Relaxed surfaces of KLi2TaSi4O12 (C2)

Miller indices refer to the conventional cell with roughly a = 5.2 Å, b = 9.1 Å, c = 10.1 Å, beta = 100.3°. A slab's termination, or an adsorbate's site, needn't be the most stable one. Unless it was free, the lattice is the bulk crystal's, which may come from another functional.

A (001) slab (4 K, 8 Li, 48 O, 16 Si and 4 Ta atoms), relaxed in r2SCAN with the first 46 atoms held:
80
Lattice="5.2334 0 0 -0.0121 9.0575 0 0 0 35.3845" pbc="T T F"
Li 0.507 0.692 12.736
Li 3.016 2.263 12.736
Ta 0.632 3.636 12.736
Li 3.118 5.22 12.736
Li 0.393 6.791 12.736
Ta 3.243 8.165 12.736
O 2.176 0.662 13.845
O 4.786 5.191 13.845
O 4.781 2.318 13.86
O 2.049 3.759 13.863
O 2.158 6.846 13.86
O 4.66 8.288 13.863
Si 2.147 0.723 15.43
Si 4.758 5.252 15.43
Si 4.759 2.256 15.459
Si 2.137 6.785 15.459
O 0.838 1.486 16.057
O 3.45 1.495 16.06
O 4.76 3.756 16.118
O 0.827 6.024 16.06
O 3.449 6.014 16.057
O 2.137 8.285 16.118
K 2.142 3.75 17.692
K 4.753 8.279 17.692
O 0.838 1.485 19.328
O 3.449 1.482 19.267
O 4.749 3.748 19.324
O 0.826 6.011 19.267
O 3.448 6.014 19.328
O 2.126 8.277 19.324
Si 4.747 2.234 19.925
Si 2.124 6.763 19.925
Si 2.153 0.734 19.954
Si 4.764 5.263 19.954
O 2.22 0.74 21.539
O 4.704 2.184 21.525
O 2.088 3.826 21.522
O 4.831 5.269 21.539
O 2.082 6.713 21.525
O 4.698 8.355 21.522
Ta 4.107 0.585 22.648
Li 1.359 2.169 22.648
Li 3.867 3.74 22.648
Ta 1.484 5.114 22.648
Li 3.97 6.698 22.648
Li 1.244 8.269 22.648
K 3.896 6.802 8.493
O 3.899 2.271 9.413
O 2.624 4.576 9.423
O 5.194 4.569 9.359
O 1.277 6.801 9.42
O 2.594 9.032 9.365
O 5.176 9.022 9.43
Si 3.887 0.775 10.011
Si 3.919 3.768 10.034
Si 1.278 5.268 10.02
Si 1.284 8.334 10.055
O 3.844 0.708 11.614
O 1.238 2.337 11.632
O 3.986 3.793 11.623
O 1.236 5.238 11.617
O 3.844 6.894 11.577
O 1.351 8.318 11.639
O 0.402 6.672 23.747
O 0.304 0.714 23.751
O 3.031 2.136 23.761
O 0.391 3.794 23.759
O 2.882 5.228 23.81
O 3.015 8.325 23.779
Si 2.997 2.18 25.349
Si 0.377 6.75 25.33
Si 0.375 3.712 25.356
Si 2.99 8.283 25.382
O 2.999 0.707 26.036
O 1.709 3.002 25.956
O 4.28 3.009 25.965
O 0.375 5.233 26.013
O 1.702 7.461 25.966
O 4.283 7.457 25.962
K 2.992 5.232 26.888

A (021) slab (3 K, 6 Li, 36 O, 12 Si and 3 Ta atoms), relaxed in r2SCAN with the first 23 atoms held:
60
Lattice="5.2274 0 0 0.9085 10.9 0 0 0 28.0629" pbc="T T F"
O 5.189 5.326 11.903
Si 0.915 9.467 12.037
Li 1.761 6.432 12.193
Si 2.626 3.277 12.544
O 3.561 7.375 12.841
O 1.313 2.417 12.98
O 3.926 2.367 12.952
O 2.691 4.727 13.22
Ta 4.375 5.865 13.432
O 0.908 9.406 13.675
Si 5.221 2.68 13.918
O 0.832 6.771 14.155
K 3.522 10.893 14.356
O 5.183 4.145 14.528
Si 0.896 8.23 14.81
O 5.228 1.48 15.035
Li 1.761 5.124 15.054
O 3.567 6.162 15.45
O 2.209 8.463 15.746
O 4.823 8.517 15.765
O 2.575 3.44 16.026
Si 3.529 7.581 16.16
Li 4.375 4.546 16.317
O 2.669 7.283 7.888
Li 4.296 8.283 8.267
O 5.957 9.237 8.65
K 5.195 1.048 9.029
O 3.969 4.38 9.147
O 1.183 4.322 9.193
Ta 1.743 7.89 9.285
O 5.244 6.725 9.395
O 2.611 0.628 9.63
Si 5.196 5.204 9.771
Si 2.586 4.602 9.939
O 3.331 8.846 10.005
O 2.562 6.081 10.528
Si 3.473 10.364 10.655
O 2.627 3.385 10.98
Li 4.273 7.544 11.007
O 0.967 8.023 11.397
O 4.763 10.255 11.692
O 2.176 10.428 11.702
Si 0.15 1.245 16.623
O 1.547 0.482 16.921
O 4.153 0.352 17.16
O 5.426 2.678 17.406
O 1.02 5.409 17.632
Ta 1.954 3.579 17.708
O 3.51 7.4 17.766
Si 2.766 0.487 18.064
O 3.522 4.727 18.342
O 2.814 2.072 18.595
Si 3.489 6.265 18.906
K 0.995 9.199 18.952
Li 4.529 3.124 19.146
O 3.541 10.269 19.127
Si 0.885 5.564 19.296
O 0.945 4.019 19.686
O 4.838 6.447 19.778
O 2.156 6.472 19.798

A (11-1) slab (6 K, 12 Li, 72 O, 24 Si and 6 Ta atoms), relaxed in r2SCAN with the first 44 atoms held:
120
Lattice="5.2334 0 0 -1.7153 20.7427 0 0 0 28.5979" pbc="T T F"
Li -0.356 7.171 12.108
Li 1.403 17.542 12.108
K 3.901 2.001 12.161
K 0.427 12.373 12.161
O 1.312 6.102 12.407
O 3.071 16.473 12.407
O 1.275 0.441 12.64
O 3.034 10.812 12.64
Si 1.283 4.605 12.931
Si 3.042 14.976 12.931
O 0.372 8.735 13.361
O 2.132 19.106 13.361
Li 2.152 7.633 13.61
Li -1.322 18.004 13.61
O -0.026 4.23 13.844
O 1.733 14.602 13.844
O 2.586 4.23 13.854
O -0.888 14.601 13.854
O 3.918 6.575 13.993
O 0.443 16.946 13.993
Si 1.29 0.285 14.273
Si 3.049 10.656 14.273
Si 3.896 5.028 14.405
Si 0.421 15.399 14.405
O 3.116 9.142 14.745
O -0.359 19.514 14.745
O -0.026 1.104 14.806
O 2.585 1.161 14.785
O -0.889 11.533 14.785
O 1.733 11.476 14.806
Ta -0.231 8.037 14.923
Ta 1.528 18.408 14.923
O 1.185 6.996 15.372
O 2.945 17.367 15.372
Si 3.883 0.754 15.698
Si 0.409 11.125 15.698
O 3.896 4.841 16.032
O 0.422 15.212 16.032
O 0.366 9.582 16.121
O 2.125 19.953 16.121
Li 2.254 8.503 16.437
Li -1.22 18.874 16.437
K 1.279 3.334 16.49
K 3.038 13.705 16.49
K 2.994 9.969 7.742
Li -1.282 16.302 7.788
O 0.15 15.203 7.864
O 3.937 5.044 7.986
Li 0.286 19.152 7.997
O 0.364 9.503 8.256
O 1.958 19.729 8.328
Li -0.544 6.664 8.577
O -0.729 17.841 8.877
O 2.975 7.593 9.059
Si 3.676 4.219 9.295
Si 0.209 14.545 9.284
O 2.367 3.217 9.356
O -1.043 13.455 9.497
O 1.471 13.529 9.619
O 2.865 15.718 9.63
O 4.887 3.175 9.704
O 0.99 5.419 9.71
Si 0.428 9.408 9.815
Si 2.253 19.763 9.869
Si 1.073 3.841 10.076
Si 2.871 14.161 10.088
Ta 2.196 6.803 10.45
O 0.494 7.87 10.404
O -1.6 20.528 10.377
O 1.749 10.186 10.476
Ta -1.265 17.164 10.456
O 2.328 18.251 10.521
O 3.465 5.28 10.606
O 4.387 10.151 10.56
O 0.061 15.64 10.563
O 1.054 20.566 10.675
Si 3.041 9.768 11.359
Si -0.353 20.163 11.35
O 1.245 3.55 11.698
O 2.961 13.908 11.714
O -0.391 18.549 11.674
O 2.992 8.188 11.775
O 0.44 17.8 16.693
O 3.908 7.448 16.778
O 3.875 1.675 17.044
O 0.414 12.04 17.059
Si 3.866 5.92 17.266
Si 0.403 16.326 17.294
O 2.999 9.99 17.751
Li -0.478 8.779 17.885
O 3.165 18.335 17.966
Li 1.318 19.321 17.976
O 2.53 5.572 18.119
O -0.941 15.92 18.14
O -0.084 5.562 18.195
O 1.727 15.993 18.213
O -0.42 20.7 18.167
O 1.229 7.839 18.601
Si 3.966 1.314 18.667
Si 0.448 11.964 18.673
Si 3.036 16.87 18.658
Si 1.241 6.176 18.963
O 1.755 12.84 19.138
O 2.331 20.54 19.103
O 0.063 2.136 19.186
Ta 2.31 9.302 19.241
O -0.867 12.763 19.214
O 2.636 2.015 19.343
O 0.536 10.496 19.345
Si 1.306 1.042 19.382
O 0.372 18.464 19.438
Ta -1.216 19.193 19.616
O 3.721 8.429 19.942
Si 3.026 12.369 20.005
O 3.192 17.43 20.185
K 3.867 4.563 20.543
O 1.286 5.821 20.473
O 2.967 10.885 20.585
O 1.037 0.081 20.663
Li -0.648 9.815 20.74

A (24-1) slab (7 K, 14 Li, 84 O, 28 Si and 7 Ta atoms), relaxed in r2SCAN with the first 55 atoms held:
140
Lattice="11.7244 0 0 -4.3666 11.7214 0 0 0 27.4279" pbc="T T F"
K 3.685 5.87 11.475
O 10.348 0.877 11.572
Ta 8.674 4.467 11.564
O 5.384 1.297 11.74
O 0.467 7.922 11.794
Si 4.051 2.142 11.902
O 2.745 1.21 12.242
Li 7.184 2.017 12.246
Si 0.222 4.534 12.181
O 6.374 7.098 12.241
O -1.154 5.321 12.26
O 0.036 2.917 12.422
O 3.669 8.811 12.429
O -0.556 10.459 12.451
Si -1.889 11.344 12.496
Si 10.436 2.009 12.747
O 9.112 2.907 12.81
Li 1.318 11.274 12.908
O -2.038 8.042 12.994
O 4.105 3.274 13.086
K 6.402 10.003 13.184
O 1.34 5.01 13.282
Ta -0.335 8.601 13.273
O 8.1 5.431 13.449
O 7.55 0.334 13.504
Si 6.767 6.276 13.611
Si 2.938 8.668 13.891
O 5.461 5.344 13.951
Li -1.824 6.151 13.955
O 1.562 9.455 13.969
O -2.635 11.232 13.951
O 10.752 1.223 14.139
O 2.753 7.051 14.132
O 6.527 2.872 14.161
Si 5.194 3.757 14.205
Si 1.427 6.143 14.457
O 0.104 7.041 14.519
Li 8.4 3.687 14.618
O 5.045 0.455 14.703
O 6.821 7.408 14.796
K 1.76 2.416 14.894
Ta 6.748 1.013 14.983
O 4.056 9.144 14.991
O -1.459 4.468 15.213
O -0.908 9.564 15.159
Si -2.241 10.41 15.321
Si 10.021 1.08 15.6
O 8.645 1.867 15.679
O 4.448 3.645 15.66
O 8.177 9.477 15.661
Li 0.892 10.285 15.665
O 1.743 5.357 15.848
O 5.469 11.185 15.841
O -2.481 7.006 15.87
Si 7.91 7.891 15.915
O -1.072 9.478 6.925
Li 1.927 10.434 7.131
O 1.57 8.74 7.81
K 5.888 10.3 7.871
O 2.85 2.871 8.081
O -0.317 4.907 8.312
O 7.706 4.319 8.428
O 2.708 11.471 8.361
Li 9.578 4.753 8.541
Ta -0.416 9.148 8.486
K 0.693 1.733 8.838
O 2.284 6.085 8.8
O -3.586 10.712 8.83
Li 8.577 2.501 8.931
O 5.018 4.354 8.925
Si 1.99 7.678 8.948
O 9.806 0.871 8.955
O 5.219 1.788 8.962
Si 4.068 3.012 9.012
Si 0.731 5.553 9.242
Si 6.51 4.77 9.349
O 0.23 10.725 9.296
O 0.36 7.303 9.353
O 6.313 6.41 9.659
Ta 6.121 0.363 9.75
O -1.821 8.894 9.817
O 3.082 8.354 9.951
Si -3.178 9.848 10.051
O 9.561 3.687 10.237
Si 9.285 0.448 10.373
O 7.38 8.742 10.493
O 7.793 1.164 10.557
O 3.644 3.028 10.623
O 4.661 10.506 10.605
O 0.93 4.895 10.733
Si 7.185 7.177 10.792
O 6.874 4.206 10.949
O 8.581 6.345 10.866
Si 3.376 9.591 11.024
Li 0.38 9.758 11.005
O 2.069 10.52 11.118
Li -1.457 7.226 11.24
O -2.933 10.742 11.42
Si 4.16 10.279 16.178
O 2.838 11.188 16.192
Li -0.549 7.98 16.391
O -2.136 11.533 16.522
O -0.546 1.644 16.616
O 6.162 1.897 16.847
Ta 9.718 5.181 16.791
K 4.454 6.742 16.893
Si 4.854 2.773 17.011
O 0.395 11.103 17.218
O 7.611 4.99 17.257
Si 1.083 5.181 17.332
O -0.336 5.986 17.334
O 3.576 1.846 17.446
O 7.146 7.667 17.366
O 1.34 8.436 17.406
Si 3.407 0.229 17.575
O 0.863 3.612 17.647
O 4.312 9.558 17.591
Li 6.485 0.208 17.843
Si -0.454 2.609 17.939
O 9.99 3.663 17.873
O -1.204 8.856 18.014
O 5.172 3.933 18.117
Si 7.639 6.414 18.278
O 1.988 5.99 18.404
Si 6.685 4.211 18.659
O 9.162 6.393 18.651
Si 1.844 7.603 18.734
Ta 0.189 9.775 18.716
Li -1.032 7.265 19.027
O 2.155 10.38 19.09
O -1.044 11.339 19.097
Si 3.665 9.665 19.159
O -0.616 1.883 19.31
O 6.549 5.776 19.277
O 3.292 8.031 19.291
O 7.503 3.148 19.412
Li 9.245 2.614 19.568
O 0.639 8.067 19.757
K 7.013 11.109 19.838
O 4.703 10.287 20.12

A (310) slab (7 K, 14 Li, 84 O, 28 Si and 7 Ta atoms), relaxed in r2SCAN with the first 49 atoms held:
140
Lattice="10.0579 0 0 0.4431 13.8438 0 0 0 27.2903" pbc="T T F"
Li 4.586 6.974 11.74
O 7.842 1.578 11.751
Si 1.755 5.413 11.842
K 9.615 8.447 12.019
O 5.816 11.471 11.973
O 3.321 5.363 12.173
Si 7.385 11.483 12.21
O 0.943 1.48 12.298
Ta 4.586 9.677 12.252
O 5.408 0.699 12.435
O 7.786 6.04 12.586
O 3.337 8.417 12.635
O 8.003 12.953 12.589
Si 6.973 0.625 12.761
Li 4.586 12.793 12.842
Si 1.787 11.342 12.951
O 5.391 3.71 13.121
O 0.886 5.932 13.131
O 1.168 12.849 13.135
O 3.356 11.245 13.168
Li 4.143 2.04 13.427
O 7.842 10.488 13.438
Si 1.312 0.479 13.529
K 9.172 3.513 13.706
O 5.373 6.537 13.66
O 2.878 0.429 13.86
Ta 4.143 4.742 13.939
Si 6.942 6.549 13.897
O 0.943 10.39 13.985
O 5.408 9.608 14.122
O 7.343 1.106 14.273
O 2.894 3.483 14.322
O 7.56 8.019 14.277
Si 6.973 9.534 14.449
Li 4.143 7.859 14.529
Si 1.344 6.408 14.638
O 0.443 0.997 14.818
O 0.725 7.915 14.822
O 5.391 12.62 14.809
O 2.913 6.311 14.855
O 7.399 5.554 15.126
Li 4.143 10.949 15.114
Si 1.312 9.389 15.217
O 4.929 1.603 15.347
K 9.172 12.422 15.393
O 2.878 9.338 15.548
Si 6.498 1.614 15.584
Ta 4.143 13.652 15.626
O 0.5 5.456 15.673
O 5.303 5.008 7.522
O 2.38 13.764 7.857
Li 6.351 12.467 7.987
Li 4.351 3.435 8.118
K 9.016 4.953 8.13
O 0.662 6.737 8.137
O 4.486 11.885 8.147
O 8.036 11.674 8.263
Li 4.686 9.144 8.649
Si 3.124 12.467 8.625
O 3.87 1.677 8.738
O 3.246 7.236 8.842
Ta 4.669 5.893 8.939
O 5.821 7.61 8.852
Si 2.445 0.974 8.989
O 1.963 11.408 9.021
O 8.433 2.171 9.166
Si 1.63 7.254 9.218
Si 7.792 10.577 9.348
O 8.347 9.035 9.442
O 6.233 10.033 9.419
K 9.523 13.508 9.403
O 3.633 4.491 9.527
O 1.368 1.899 9.73
O 1.468 8.863 9.72
O 6.172 13.492 9.819
Si 6.885 8.303 9.855
Li 5.261 11.551 9.985
O 3.404 13.543 10.011
O 7.805 6.893 10.248
Si 2.1 10.244 10.168
O 5.973 2.539 10.255
Si 7.649 2.596 10.427
Ta 4.849 1.065 10.456
O 3.707 10.199 10.53
O 5.676 5.592 10.744
O 1.438 6.473 10.684
O 7.934 4.177 10.838
O 8.205 11.115 10.874
Si 7.267 5.641 11.09
Li 4.545 4.036 11.17
Si 1.76 2.417 11.254
O 3.348 2.147 11.445
O 5.943 8.55 11.402
O 1.218 3.912 11.486
O 1.333 10.815 11.482
O 4.927 4.744 15.856
O 7.372 10.073 15.908
O 7.051 3.11 15.983
Si 6.524 4.633 16.141
O 2.551 1.458 16.329
Si 0.97 1.555 16.269
Li 3.714 2.868 16.261
O 2.618 12.62 16.288
O 0.256 2.983 16.435
O 0.458 9.895 16.479
Li 3.238 5.909 16.676
O 7.007 0.639 16.778
O 4.988 10.321 16.918
Si 0.564 4.507 17.017
Si 6.567 10.579 17.221
O 5.022 13.599 17.32
O 0.416 0.53 17.404
O 2.189 4.461 17.429
O 2.666 7.458 17.566
O 5.408 7.511 17.576
Ta 3.498 9.025 17.569
O 7.08 12.05 17.565
O 6.739 5.138 17.685
Si 1.769 13.024 17.735
O 0.534 11.97 17.934
Si 6.571 13.59 17.883
Si 0.604 10.34 18.064
O 9.661 4.842 18.189
O 2.291 10.207 18.341
O 4.086 2.517 18.466
Si 5.802 6.144 18.514
O 6.992 9.593 18.465
K 8.338 2.323 18.734
Si 5.946 8.483 18.903
O 2.781 13.126 18.942
Li 3.952 0.658 18.994
Ta 3.224 3.989 19.016
O 9.861 9.546 19.103
O 4.539 5.444 19.165
O 6.163 0.312 19.323
O 4.525 9.103 19.328
K 9.574 7.081 19.435
Li 3.225 11.478 19.532
O 6.571 7.137 19.615
O 2.276 3.645 20.44

A (11-1) slab (3 K, 6 Li, 36 O, 12 Si and 3 Ta atoms), relaxed in r2SCAN with the first 22 atoms held:
60
Lattice="5.2334 0 0 1.7591 10.3713 0 0 0 28.2291" pbc="T T F"
O 2.989 8.249 11.792
Li 4.877 7.171 12.108
K 3.901 2.001 12.161
O 1.312 6.102 12.407
O 1.275 0.441 12.64
Si 1.283 4.605 12.931
O 5.606 8.735 13.361
Li 2.152 7.633 13.61
O 5.208 4.23 13.844
O 2.586 4.23 13.854
O 3.918 6.575 13.993
Si 1.29 0.285 14.273
Si 3.896 5.028 14.405
O 3.116 9.142 14.745
O 5.207 1.104 14.806
O 2.585 1.161 14.785
Ta 5.002 8.037 14.923
O 6.419 6.996 15.372
Si 3.883 0.754 15.698
O 3.896 4.841 16.032
O 5.6 9.582 16.121
Li 2.254 8.503 16.437
O 3.805 5.158 7.948
Li 2.303 6.176 7.872
K 3.021 10.14 7.938
O 5.614 9.44 8.244
Li 4.678 6.71 8.978
O 2.868 7.549 9.073
Si 3.676 4.275 9.248
O 2.382 3.247 9.292
O 4.921 3.248 9.55
O 1.059 5.472 9.573
Si 5.653 9.404 9.811
Si 1.089 3.899 10.022
O 5.693 7.848 10.405
O 4.344 10.147 10.481
O 1.737 10.18 10.454
O 3.499 5.334 10.558
Ta 2.187 6.859 10.622
Si 3.034 9.828 11.385
O 1.23 3.616 11.615
O 3.909 7.405 16.601
O 3.9 1.656 17.032
K 1.305 3.391 17.072
Si 3.868 5.961 17.305
O 1.381 7.941 17.932
Li 4.796 8.962 18.018
O 2.52 5.569 18.123
O 3.088 10.265 18.128
O 5.197 5.622 18.186
Si 4.001 1.292 18.678
Si 1.257 6.499 18.667
O 5.353 2.068 19.146
O 5.841 10.134 19.085
O 2.651 1.961 19.29
O 3.833 7.991 19.328
Si 1.348 0.98 19.36
Ta 2.279 8.786 19.598
O 1.413 7.071 20.177
O 1.099 0 20.627

A (31-1) slab (7 K, 14 Li, 84 O, 28 Si and 7 Ta atoms), relaxed in r2SCAN with the first 49 atoms held:
140
Lattice="10.9378 0 0 5.0823 12.5523 0 0 0 27.1051" pbc="T T F"
O 1.475 0.706 11.551
O 6.52 5.609 11.558
O 9.43 6.958 11.557
O 14.531 11.875 11.562
Si 8.276 0.427 11.84
Si 1.387 2.311 11.848
Ta 12.953 7.405 11.793
O 11.899 12.324 11.785
O 2.837 2.986 11.907
K 9.051 4.051 12.412
O 12.483 5.753 12.376
O 4.695 9.665 12.413
Li 11.639 10.229 12.391
O 7.6 11.023 12.414
O 5.549 2.502 12.481
O 11.306 8.323 12.913
Li 5.252 0.477 12.985
O 4.34 5.055 13.03
Si 5.751 5.781 12.997
Si 9.849 7.696 12.967
O 8.617 1.13 13.269
O 11.526 2.479 13.268
O 5.69 7.396 13.273
O 8.654 8.778 13.262
Ta 4.112 2.926 13.504
O 13.995 7.845 13.496
Si 4.517 8.5 13.551
Si 8.566 10.383 13.559
O 10.016 11.059 13.618
O 3.642 1.273 14.087
O 6.792 5.186 14.124
Li 2.797 5.749 14.103
O 9.697 6.544 14.125
K 5.292 12.124 14.123
O 12.728 10.575 14.192
O 2.465 3.844 14.625
O 6.437 0.576 14.741
Si 7.848 1.302 14.708
Si 11.946 3.216 14.678
Li 12.431 8.55 14.696
O 7.787 2.917 14.985
O 10.751 4.299 14.973
O 4.858 9.203 14.98
O 7.767 10.552 14.98
O 5.154 3.366 15.207
Ta 11.291 10.999 15.215
Si 6.614 4.02 15.262
Si 10.663 5.904 15.27
O 12.113 6.58 15.33
K 8.795 4.268 7.003
O 4.444 5.737 7.512
O 4.071 2.823 7.64
Si 5.976 6.691 7.621
O 11.13 8.992 7.648
Li 5.631 1.703 7.662
O 8.477 9.852 7.844
O 7.585 2.227 7.937
O 10.922 3.357 7.993
Li 12.74 9.979 7.953
O 13.787 8.44 8.197
Li 12.241 7.624 8.257
Ta 3.713 4.347 8.457
Si 9.813 9.058 8.459
O 9.535 12.362 8.454
O 6.74 5.697 8.834
O 5.419 7.812 8.78
Si 8.612 11.121 8.844
O 9.349 7.623 9.084
O 12.287 11.496 9.059
Si 11.374 3.954 9.337
O 1.989 4.622 9.252
Si 3.975 8.333 9.275
Si 7.519 2.192 9.497
O 6.013 1.483 9.739
O 10.335 5.194 9.803
O 9.823 10.25 9.779
O 7.373 11.42 9.828
O 4.304 9.81 9.933
O 4.82 4.274 10.029
Ta 10.937 12.149 9.977
Si 6.382 4.85 10.136
O 7.443 3.655 10.227
Si 10.225 6.747 10.159
O 11.694 7.414 10.235
O 8.48 1.443 10.585
O 3.505 7.282 10.576
O 11.441 3.02 10.698
K 6.941 8.56 10.849
Li 4.637 2.191 10.866
O 4.136 0.168 11.194
Si 14.551 10.269 11.327
Si 7.711 12.17 11.27
Li 3.077 4.8 11.449
O 13.133 9.525 11.463
O 8.881 0.651 15.78
O 1.031 2.089 15.828
Li 4.936 1.209 15.99
K 7.507 7.632 16.042
O 10.509 9.42 16.086
O 9.654 11.968 16.099
Si 8.197 11.395 16.344
O 4.142 6.545 16.395
Si 4.089 9.428 16.422
Li 3.427 3.859 16.485
O 13.553 8.766 16.523
O 9.885 6.093 16.649
O 15.038 11.027 16.641
O 6.869 4.732 16.681
O 12.372 11.438 16.726
O 7.039 12.435 16.718
Si 13.835 12.109 17.047
Ta 13.128 6.646 17.098
Si 1.819 1.501 17.181
O 3.379 2.065 17.258
O 12.896 4.901 17.401
O 5.077 8.71 17.542
O 8.306 10.243 17.481
Si 9.77 9.507 17.675
Si 4.734 7.128 17.831
O 5.956 1.065 17.852
O 4.522 4.302 18.03
Si 6.096 4.757 18.136
O 11.691 7.375 18.097
O 9.236 8.032 18.106
Li 12.376 9.369 18.125
Si 10.152 6.673 18.205
O 9.154 0.498 18.344
O 6.053 6.384 18.417
O 0.978 1.653 18.48
Li 11.49 11.929 18.546
Ta 4.922 2.316 18.649
O 10.807 10.186 18.63
O 3.393 6.931 18.729
O 13.677 11.696 18.808
K 9.685 3.114 18.921
Li 2.999 4.89 19.042
O 6.584 3.58 19.09
K 5.55 11.827 19.221
O 9.926 5.616 19.295
O 4.296 1.776 20.184
